Relaxed point defects in Rh7B3 (P63mc)

Each is one defect in a periodic cell, named by the atoms that it adds and removes. Nearby atoms may have rearranged, and its site needn't be the most stable one. Unless it was free, the lattice is the bulk crystal's, which may come from another functional.

One interstitial Cl atom (B24ClRh56, net moment 5.8 μB), relaxed in r2SCAN with the lattice free:
81
Lattice="-3.78 6.5115 4.8116 -11.3287 -6.5025 -0.0034 30.2227 -0.0223 0.0168" pbc="T T T"
Rh -7.631 -5.902 0.036
Rh 0.084 -5.912 0.029
Rh 7.498 -5.909 0.024
Rh 15.188 -5.912 0.04
Rh 13.748 -3.55 0.011
Rh 8.945 -3.529 0.008
Rh 21.245 -3.502 0.045
Rh 24.019 -3.48 0.026
Rh 26.455 -2.115 0.034
Rh 1.407 -3.488 0.051
Rh 6.189 -3.481 0.054
Rh 16.48 -3.48 0.062
Rh 11.315 -4.921 0.493
Rh 3.818 -4.851 0.703
Rh 18.887 -4.853 0.743
Rh 21.235 -0.77 0.699
Rh 24.023 -0.775 0.711
Rh 8.977 -0.739 0.708
Rh 13.788 -0.721 0.675
Rh -1.349 -0.759 0.753
Rh 6.131 -0.769 0.768
Rh 16.499 -0.768 0.763
Rh 1.385 -0.729 0.76
Rh -3.795 -4.799 0.877
B 20.469 1.205 1.132
B 24.849 1.193 1.115
B -7.594 -2.389 1.196
B 0.009 -2.428 1.217
B 2.105 1.303 1.238
B 5.348 1.308 1.171
B 9.761 1.293 1.179
B 13.02 1.277 1.214
B 17.227 1.275 1.245
B 7.604 -2.439 1.314
B 15.076 -2.424 1.325
B 28.106 1.288 1.259
Rh -12.743 -2.946 2.448
Rh -9.954 -2.937 2.445
Rh -5.197 -2.904 2.402
Rh -2.318 -2.936 2.414
Rh 9.687 -2.687 2.439
Rh 13.007 -2.621 2.404
Rh -3.65 -0.581 2.408
Rh 18.792 -0.594 2.429
Rh 3.735 -0.547 2.439
Rh 11.35 -0.542 2.44
Rh 3.746 2.221 2.36
Rh 11.37 2.208 2.376
Rh 18.854 2.196 2.377
Rh 26.45 2.178 2.377
Rh 2.389 -2.924 2.463
Rh 5.141 -2.932 2.451
Cl 22.704 2.342 2.649
Rh -7.576 -1.598 3.149
Rh 0.041 -1.561 3.12
Rh -5.86 0.706 3.129
Rh -1.34 0.843 3.124
Rh 1.397 0.834 3.14
Rh 6.055 0.852 3.103
Rh 9.006 0.853 3.09
Rh 13.74 0.869 3.104
Rh 7.468 -1.468 3.183
Rh 15.201 -1.457 3.22
Rh 20.968 0.717 3.166
Rh 16.505 0.873 3.162
B 7.552 2.504 3.464
B -5.32 -1.252 3.625
B -9.759 -1.25 3.626
B -2.08 -1.205 3.631
B 5.354 -1.186 3.616
B -0.006 2.498 3.618
B -12.95 -1.192 3.684
B 2.13 -1.191 3.664
B 9.754 -1.082 3.695
B 12.935 -1.05 3.738
B 15.099 2.496 3.652
B -7.579 0.176 4.338
Rh -5.144 3.034 4.81
Rh 0.001 4.384 4.811
Rh 7.593 4.368 4.772
Rh 15.08 4.377 4.817
